Relaxed structures: Ir(001) on ZnGa2O4(001) (spinel structure)

The metal film is strained to fit the substrate, and the learned potential PET-MAD placed it. DFT then relaxed the substrate's upper half and the film's two nearest planes, with the rest of the film rigid.

The substrate's slab alone (16 Ga, 32 O and 8 Zn atoms), relaxed in r2SCAN+rVV10:
56
Lattice="5.8736 5.8736 0 -5.8736 5.8736 0 0 0 25.7964" pbc="T T F"
O 2.925 5.505 5.52
Zn 2.903 7.26 5.5
O -0.064 3.116 5.792
O 0.06 5.662 5.837
O 0.049 8.982 5.816
O -0.075 11.529 5.812
O -2.947 3.091 5.965
O 2.936 3.104 6.032
Ga 1.412 4.307 5.982
Ga -1.386 4.456 6.042
O -2.939 5.584 6.001
Ga -1.425 10.181 5.978
Ga 1.374 10.328 6.044
Zn -0.024 1.449 6.78
Zn -0.017 7.323 6.826
O 1.624 4.416 7.949
Ga -2.933 5.865 7.937
Ga -2.932 8.774 7.93
O -4.261 4.379 7.982
O -1.622 4.367 7.987
O 4.241 4.427 7.955
O -4.289 7.319 7.998
O -1.61 7.319 8.068
O 1.628 7.296 8.074
O 4.234 7.297 8.084
Ga 2.927 8.798 8.084
Ga 2.926 5.813 8.22
Zn 0 4.405 9.057
Zn 0 10.279 9.057
Ga 1.437 1.48 9.981
O -2.954 6.017 10.045
Ga -1.467 7.354 10.029
O 2.923 8.638 10.029
O -2.953 8.658 9.994
O -0.009 0.152 10.115
O -0.008 2.791 10.128
O -0.007 6.025 10.122
O 2.925 5.982 10.125
O -0.009 8.668 10.138
Ga 1.466 7.328 10.165
Ga 4.387 7.329 10.155
Zn -2.942 4.302 11.19
Zn 2.928 4.325 11.343
O 1.272 1.432 12.13
O -1.244 1.497 12.101
Ga -0.08 3.014 12.074
Ga 0.055 5.82 12.061
Ga 5.8 5.832 12.055
O -1.305 7.29 12.132
O 1.218 7.378 12.11
Ga 0.072 8.899 12.08
O 1.229 4.359 12.299
O -1.331 4.494 12.288
O -1.245 10.229 12.293
O 1.323 10.39 12.299
Zn -2.957 6.587 12.489

The substrate's slab alone (16 Ga, 32 O and 8 Zn atoms), relaxed in r2SCAN+rVV10:
56
Lattice="5.8736 5.8736 0 -5.8736 5.8736 0 0 0 25.7964" pbc="T T F"
O 2.925 5.505 5.52
Zn 2.903 7.26 5.5
O -0.064 3.116 5.792
O 0.06 5.662 5.837
O 0.049 8.982 5.816
O -0.075 11.529 5.812
O -2.947 3.091 5.965
O 2.936 3.104 6.032
Ga 1.412 4.307 5.982
Ga -1.386 4.456 6.042
O -2.939 5.584 6.001
Ga -1.425 10.181 5.978
Ga 1.374 10.328 6.044
Zn -0.024 1.449 6.78
Zn -0.017 7.323 6.826
O 1.624 4.416 7.949
Ga -2.933 5.865 7.937
Ga -2.932 8.774 7.93
O -4.261 4.379 7.982
O -1.622 4.367 7.987
O 4.241 4.427 7.955
O -4.289 7.319 7.998
O -1.61 7.319 8.068
O 1.628 7.296 8.074
O 4.234 7.297 8.084
Ga 2.927 8.798 8.084
Ga 2.926 5.813 8.22
Zn 0 4.405 9.057
Zn 0 10.279 9.057
Ga 1.408 1.458 9.888
O -2.983 6.033 10.035
Ga -1.482 7.332 10.025
O -2.982 8.639 10.025
O 2.913 8.669 10.041
O -0.027 6.018 10.128
O 2.913 5.989 10.11
O -0.038 8.656 10.123
O 0.011 0.156 10.162
O 0.023 2.772 10.156
Ga 1.459 7.345 10.172
Ga 4.369 7.347 10.179
Zn -2.956 4.388 11.283
Zn 2.917 4.381 11.328
O -1.302 1.468 12.076
Ga -0.098 2.98 12.132
Ga 0.049 5.779 12.065
Ga 5.775 5.818 12.128
O -1.316 7.332 12.142
O 1.178 7.34 12.107
Ga 0.05 8.893 12.067
O 1.25 4.33 12.296
O -1.296 4.454 12.293
O -1.29 10.215 12.316
O 1.257 10.339 12.272
O 1.097 1.456 12.596
Zn -3.021 7.306 12.61

The strained film alone (36 Ir atoms), relaxed in r2SCAN+rVV10:
36
Lattice="5.8736 5.8736 0 -5.8736 5.8736 0 0 0 25.7964" pbc="T T F"
Ir -0.723 1.973 14.98
Ir -2.681 3.931 14.98
Ir 1.235 3.931 14.98
Ir -4.639 5.889 14.98
Ir -0.723 5.889 14.98
Ir 3.193 5.889 14.98
Ir -2.681 7.847 14.98
Ir 1.235 7.847 14.98
Ir -0.723 9.805 14.98
Ir 1.236 1.973 16.753
Ir -0.722 3.931 16.753
Ir 3.194 3.931 16.753
Ir -2.68 5.889 16.753
Ir 1.236 5.889 16.753
Ir 5.152 5.889 16.753
Ir -0.722 7.847 16.753
Ir 3.194 7.847 16.753
Ir 1.236 9.805 16.753
Ir -0.722 1.974 18.654
Ir -2.679 3.932 18.654
Ir 1.236 3.932 18.654
Ir -4.637 5.89 18.654
Ir -0.722 5.89 18.654
Ir 3.194 5.89 18.654
Ir -2.68 7.848 18.654
Ir 1.236 7.848 18.654
Ir -0.722 9.806 18.654
Ir 1.236 1.974 20.571
Ir -0.722 3.932 20.571
Ir 3.194 3.932 20.571
Ir -2.68 5.89 20.571
Ir 1.236 5.89 20.571
Ir 5.152 5.89 20.571
Ir -0.722 7.848 20.571
Ir 3.194 7.848 20.571
Ir 1.236 9.806 20.571
